Relaxed surfaces of CdGa6Se4As4 (P-42m)

Miller indices refer to the conventional cell with roughly a = 5.6 Å, c = 11.3 Å. A slab's termination, or an adsorbate's site, needn't be the most stable one. Unless it was free, the lattice is the bulk crystal's, which may come from another functional.

A (001) slab (4 As, 1 Cd, 6 Ga and 4 Se atoms), relaxed in r2SCAN+rVV10 with the first 8 atoms held:
15
Lattice="5.5915 0 0 0 5.5915 0 0 0 24.3891" pbc="T T F"
As 4.199 1.393 10.036
As 1.393 4.199 10.036
Ga 0 0 11.457
Ga 2.796 2.796 11.457
As 1.393 1.393 12.878
As 4.199 4.199 12.878
Ga 2.796 0 14.292
Ga 0 2.796 14.292
Se 1.4 1.4 7.189
Se 4.192 4.192 7.189
Ga 2.796 0 8.557
Ga 0 2.796 8.557
Se 3.955 1.637 15.795
Se 1.637 3.955 15.795
Cd 0 0 16.875

A (102) slab (12 As, 3 Cd, 18 Ga and 12 Se atoms), relaxed in r2SCAN+rVV10 with the first 15 atoms held:
45
Lattice="5.5915 0 0 0 16.0294 0 0 0 24.6004" pbc="T T F"
Ga 0 4.195 11.246
Se 4.05 10.36 11.196
Ga 0 0.213 11.271
As 4.199 2.202 11.264
Se 4.05 6.096 11.346
Cd 0 8.228 11.271
Ga 0 12.26 11.296
As 4.199 14.253 11.278
Se 1.541 4.345 13.144
Ga 2.796 2.244 13.249
As 1.393 0.259 13.26
Ga 2.796 10.31 13.299
As 1.393 12.295 13.288
Ga 2.796 14.292 13.274
Se 1.541 8.209 13.404
Se 4.559 9.82 6.433
As 3.964 2.161 6.98
As 4.067 6.105 7.002
Se 3.962 14.23 7.215
Ga 5.229 4.118 7.65
Ga 5.424 8.007 7.584
Cd 5.257 11.917 7.614
Ga 5.164 0.252 7.722
Se 1.64 8.266 9.124
Ga 2.841 2.192 9.211
As 1.423 4.178 9.24
Ga 2.904 6.145 9.171
As 1.397 0.188 9.263
Ga 2.724 14.189 9.344
Se 1.537 12.079 9.392
Se 4.275 6.46 15.051
Ga 5.535 0.34 15.262
As 4.239 10.349 15.262
As 4.182 14.327 15.258
Se 4.022 2.221 15.358
Ga 0.094 8.381 15.401
Ga 0.021 12.347 15.364
Cd 0.152 4.254 15.5
Ga 2.564 6.469 16.728
Ga 2.421 10.367 16.848
Ga 2.297 14.293 16.787
Se 1.239 0.289 17.257
Se 1.914 4.378 17.378
As 1.311 8.36 17.529
As 1.193 12.319 17.542

A (110) slab (12 As, 3 Cd, 18 Ga and 12 Se atoms), relaxed in r2SCAN+rVV10 with the first 15 atoms held:
45
Lattice="7.9076 0 0 0 11.484 0 0 0 24.4673" pbc="T T F"
Se 3.954 1.475 11.144
Ga 1.977 2.907 11.347
Ga 5.931 2.907 11.347
As 0 7.163 11.339
Ga 1.977 8.577 11.347
Ga 5.931 8.577 11.347
As 3.954 7.163 11.354
Se 0 1.475 11.55
Cd 3.954 0 13.324
As 1.984 4.321 13.324
As 5.923 4.321 13.324
Ga 0 5.742 13.324
Ga 3.954 5.742 13.324
Se 1.774 10.009 13.324
Se 6.134 10.009 13.324
Se 3.954 1.681 6.751
Se 0 1.512 7.081
As 3.954 7.018 7.136
As 0 7.073 7.124
Ga 2.044 2.681 7.701
Ga 5.864 2.681 7.701
Ga 1.986 8.199 7.882
Ga 5.921 8.199 7.882
Ga 0 5.841 9.27
Ga 3.954 5.829 9.296
As 1.973 4.374 9.369
As 5.935 4.374 9.369
Se 2.217 10.049 9.367
Se 5.69 10.049 9.367
Cd 0 11.438 9.415
Se 0 1.604 15.127
As 0 7.204 15.272
As 3.954 7.17 15.256
Ga 2 2.976 15.44
Ga 5.907 2.976 15.44
Ga 2.005 8.609 15.362
Ga 5.903 8.609 15.362
Se 3.954 1.496 15.524
Cd 0 11.039 16.787
Ga 0 5.392 16.859
Ga 3.954 5.383 16.875
Se 2.241 9.959 17.229
Se 5.666 9.959 17.229
As 1.971 4.209 17.565
As 5.937 4.209 17.565
